Relaxed surfaces of AcCdIn (P63mc)

Miller indices refer to the conventional cell with roughly a = 5.0 Å, c = 8.1 Å. A slab's termination, or an adsorbate's site, needn't be the most stable one. Unless it was free, the lattice is the bulk crystal's, which may come from another functional.

A (10-12) slab (10 Ac, 10 Cd and 10 In atoms), relaxed in r2SCAN+rVV10 with the first 8 atoms held:
30
Lattice="5.03 0 0 0 11.9727 0 0 0 29.1932" pbc="T T F"
Cd 2.515 11.165 12.329
In 2.515 8.632 13.876
Cd 0 3.065 14.321
Ac 2.515 5.311 14.587
Ac 0 11.298 14.587
In 2.515 1.589 14.872
Cd 0 7.995 15.317
In 0 5.462 16.864
In 2.515 3.57 8.374
Ac 0 5.878 8.518
Cd 0 9.585 8.49
Ac 2.515 11.802 8.631
In 2.515 8.315 9.148
Cd 0 2.456 9.328
In 0 11.892 10.925
Cd 2.515 6.132 11.158
Ac 2.515 2.464 11.67
Ac 0 8.478 11.659
In 0 4.785 11.813
Cd 2.515 11.885 17.391
Ac 0 2.173 17.517
Ac 2.515 8.151 17.495
In 0 10.464 17.969
Cd 2.515 4.802 18.313
In 2.515 2.217 19.862
Cd 0 8.213 19.949
Ac 0 4.772 20.628
Ac 2.515 10.714 20.589
Cd 0 0.994 20.764
In 2.515 7.008 20.779

A (10-12) slab (20 Ac, 20 Cd and 20 In atoms), relaxed in r2SCAN+rVV10 with the first 26 atoms held:
60
Lattice="10.06 0 0 0 11.9727 0 0 0 30.7398" pbc="T T F"
In 2.515 8.632 12.435
In 7.545 8.632 12.435
Cd 0 3.065 12.88
Cd 5.03 3.065 12.88
Ac 2.515 5.311 13.146
Ac 7.545 5.311 13.146
Ac 0 11.298 13.146
Ac 5.03 11.298 13.146
In 2.515 1.589 13.431
In 7.545 1.589 13.431
Cd 0 7.995 13.876
Cd 5.03 7.995 13.876
In 0 5.462 15.423
In 5.03 5.462 15.423
Cd 2.515 11.868 15.868
Cd 7.545 11.868 15.868
Ac 0 2.142 16.134
Ac 5.03 2.142 16.134
Ac 2.515 8.128 16.134
Ac 7.545 8.128 16.134
In 0 10.392 16.419
In 5.03 10.392 16.419
Cd 2.515 4.825 16.864
Cd 7.545 4.825 16.864
In 2.515 2.292 18.411
In 7.545 2.292 18.411
Cd 10.059 2.783 8.178
In 5.028 0.184 9.795
In 0 0.271 9.843
Cd 2.501 6.293 9.953
Cd 7.557 6.295 9.961
Ac 0.003 8.537 10.126
Ac 5.028 8.511 10.145
Ac 2.617 2.547 10.165
Ac 7.441 2.547 10.166
In 10.059 4.879 10.468
In 5.03 5.095 10.702
Cd 2.516 11.124 10.821
Cd 7.543 11.12 10.815
Cd 0 8.733 18.886
Cd 5.031 8.731 18.884
Ac 5.045 4.972 19.057
Ac 10.045 4.973 19.055
Ac 7.543 10.998 19.059
Ac 2.517 10.957 19.157
In 2.516 7.268 19.463
In 7.545 7.306 19.507
Cd 5.035 1.623 19.86
Cd 10.054 1.625 19.859
Cd 2.515 5.108 21.542
Cd 7.546 5.109 21.55
In 0.045 11.034 21.456
In 4.986 11.033 21.461
Ac 5.045 7.646 22.032
Ac 10.047 7.644 22.028
Ac 2.515 1.636 22.164
Ac 7.545 1.627 22.185
Cd 7.547 9.891 22.299
In 5.032 3.891 22.352
In 10.058 3.886 22.352

A (0001) slab (4 Ac, 4 Cd and 4 In atoms), relaxed in r2SCAN+rVV10 with the first 4 atoms held:
12
Lattice="5.03 0 0 -2.515 4.3561 0 0 0 30.4908" pbc="T T F"
In 0 2.904 13.766
Cd 2.515 1.452 14.378
Ac 0 0 16.112
In 2.515 1.452 17.873
Ac 0 0 7.952
In 2.515 1.452 9.551
Cd 0 2.904 10.268
Ac 0 0 12.013
Cd 0 2.904 18.496
Ac 0 0 20.267
In 0 2.904 21.984
Cd 2.515 1.452 22.229

A (10-13) slab (10 Ac, 10 Cd and 10 In atoms), relaxed in r2SCAN+rVV10 with the first 12 atoms held:
30
Lattice="5.03 0 0 2.515 15.4345 0 0 0 27.0027" pbc="T T F"
Ac 2.515 0.706 11.432
Cd 5.03 12.759 11.509
Cd 2.515 4.427 11.895
In 5.03 2.872 12.149
In 5.03 9.974 12.536
Ac 5.03 6.579 12.59
Ac 2.515 12.452 13.749
Cd 2.515 9.071 13.826
Cd 5.03 0.739 14.213
In 5.03 14.618 14.467
Ac 2.515 2.891 14.908
In 2.515 6.286 14.853
Ac 5.03 14.082 8.137
In 2.515 2.199 8.273
Cd 5.03 0.957 9.111
Ac 5.03 4.412 9.061
Cd 5.03 8.069 9.567
In 2.515 6.689 10.049
Ac 2.515 10.182 10.201
In 2.515 13.595 10.199
Ac 5.03 8.752 16.103
Cd 5.03 5.349 16.152
Cd 5.03 12.213 16.204
In 2.515 10.878 16.792
In 5.03 2.55 17.193
Ac 2.515 14.507 17.203
Cd 2.515 1.175 17.913
Ac 2.515 4.867 18.42
Cd 2.515 8.384 18.46
In 5.03 6.976 18.979

A (20-23) slab (14 Ac, 14 Cd and 14 In atoms), relaxed in r2SCAN+rVV10 with the first 16 atoms held:
42
Lattice="5.03 0 0 2.515 20.9894 0 0 0 26.8785" pbc="T T F"
Cd 2.515 19.265 11.365
Cd 5.03 3.297 11.649
In 5.03 12.861 11.837
In 5.03 17.883 12.121
Ac 2.515 15.601 12.161
Ac 5.03 9.676 13.013
Cd 2.515 7.415 13.07
Cd 2.515 12.436 13.354
In 5.03 1.01 13.541
In 5.03 6.032 13.825
Ac 2.515 3.75 13.865
Ac 2.515 18.814 14.718
Cd 5.03 16.553 14.774
Cd 2.515 0.585 15.058
In 2.515 10.149 15.245
In 2.515 15.17 15.529
Ac 5.03 3.377 7.969
Cd 2.515 1.163 8.072
Cd 2.516 6.302 8.291
In 2.515 16.137 8.739
Ac 5.03 18.466 8.721
In 2.515 20.975 8.913
Ac 2.515 12.485 9.604
Cd 5.031 10.203 9.772
Cd 5.03 15.154 9.863
In 2.515 3.799 10.175
In 2.516 8.852 10.264
Ac 5.03 6.538 10.494
Ac 2.515 0.559 11.376
Ac 5.03 12.863 15.48
Ac 2.515 6.854 16.38
Cd 5.03 4.584 16.689
Cd 5.03 9.663 16.702
In 5.03 19.243 17
In 2.515 3.193 17.189
Ac 5.03 0.946 17.316
Cd 2.515 13.309 17.897
Ac 5.03 15.882 18.116
Cd 2.515 18.167 18.093
In 5.03 7.278 18.589
In 5.03 12.229 18.886
Ac 2.515 9.963 18.989
